Relaxed structures from a DFT study of the aqueous cleavage of the Hf-O bond of Hf(OH)2F-OHf(OH)3 (a cluster model of HfO2) by water; 3 further explicit waters, hydrolysis

They can include metastable forms and fragments. Learned potentials proposed many of the starting structures.

The reactants' complex (1 F, 13 H, 2 Hf and 10 O atoms, singlet), relaxed in B3LYP-D4 in a continuum of water:
26
pbc="F F F"
O 0.002 -2.341 0.132
Hf -1.826 -0.98 0.428
O -2.883 -2.383 -0.568
O -1.965 -1.768 2.284
O -0.268 0.464 0.897
Hf 1.769 1.003 0.275
O 0.992 3.208 0.294
O 0.904 1.047 -1.62
F 2.025 1.51 2.22
O -1.274 -0.26 -1.651
O -3.25 0.427 0.689
O 3.555 1.583 -0.317
O 2.191 -0.999 0.413
H 0.024 -2.865 -0.683
H -2.956 -2.504 -1.524
H -1.43 -2.515 2.585
H 0.694 3.58 1.141
H 1.441 1.13 -2.42
H -0.392 0.261 -1.735
H -1.298 -0.909 -2.37
H -0.494 0.917 1.725
H 0.305 3.43 -0.355
H 4.404 1.916 -0.618
H -4.19 0.302 0.501
H 3.012 -1.369 0.061
H 0.906 -1.884 0.214

The products' complex (1 F, 13 H, 2 Hf and 10 O atoms, singlet), relaxed in B3LYP-D4 in a continuum of water:
26
pbc="F F F"
O 1.524 -1.119 3.767
Hf 1.608 -0.322 1.912
O 3.463 0.286 2.054
O 0.739 1.5 1.583
O -0.502 -1.068 1.711
Hf -1.472 0.338 -2.012
O -1.666 -1.135 -0.532
O -1.676 -0.97 -3.527
F -0.674 1.845 -3.103
O 0.736 -0.059 -1.753
O 1.79 -1.442 0.204
O -3.357 1.029 -2.041
O -1.136 1.692 -0.205
H 0.758 -1.634 4.057
H 4.372 0.594 2.094
H 1.297 2.292 1.598
H -1.79 -2.054 -0.806
H -1.078 -1.69 -3.767
H 1.143 -0.614 -1.011
H 1.388 0.612 -2.006
H -1.152 -0.786 2.372
H -0.988 -1.096 0.794
H -3.677 1.94 -2.069
H 2.677 -1.713 -0.074
H -1.932 1.965 0.278
H -0.395 1.61 0.482

A reactant or product on its own (1 F, 5 H, 2 Hf and 6 O atoms, singlet), relaxed in B3LYP-D4 in a continuum of water:
14
pbc="F F F"
O 1.64 -1.171 -0.438
Hf 0.904 -0.185 1.151
O 0.661 -1.398 2.707
O 2.119 1.329 1.581
O -0.874 0.432 0.547
Hf -1.859 0.207 -1.135
O -0.525 -0.728 -2.261
O -2.336 1.966 -1.932
F -3.474 -0.909 -0.883
H 2.053 -2.045 -0.393
H 1.219 -1.439 3.496
H 1.9 2.271 1.595
H 0.303 -0.984 -1.795
H -1.731 2.655 -2.241
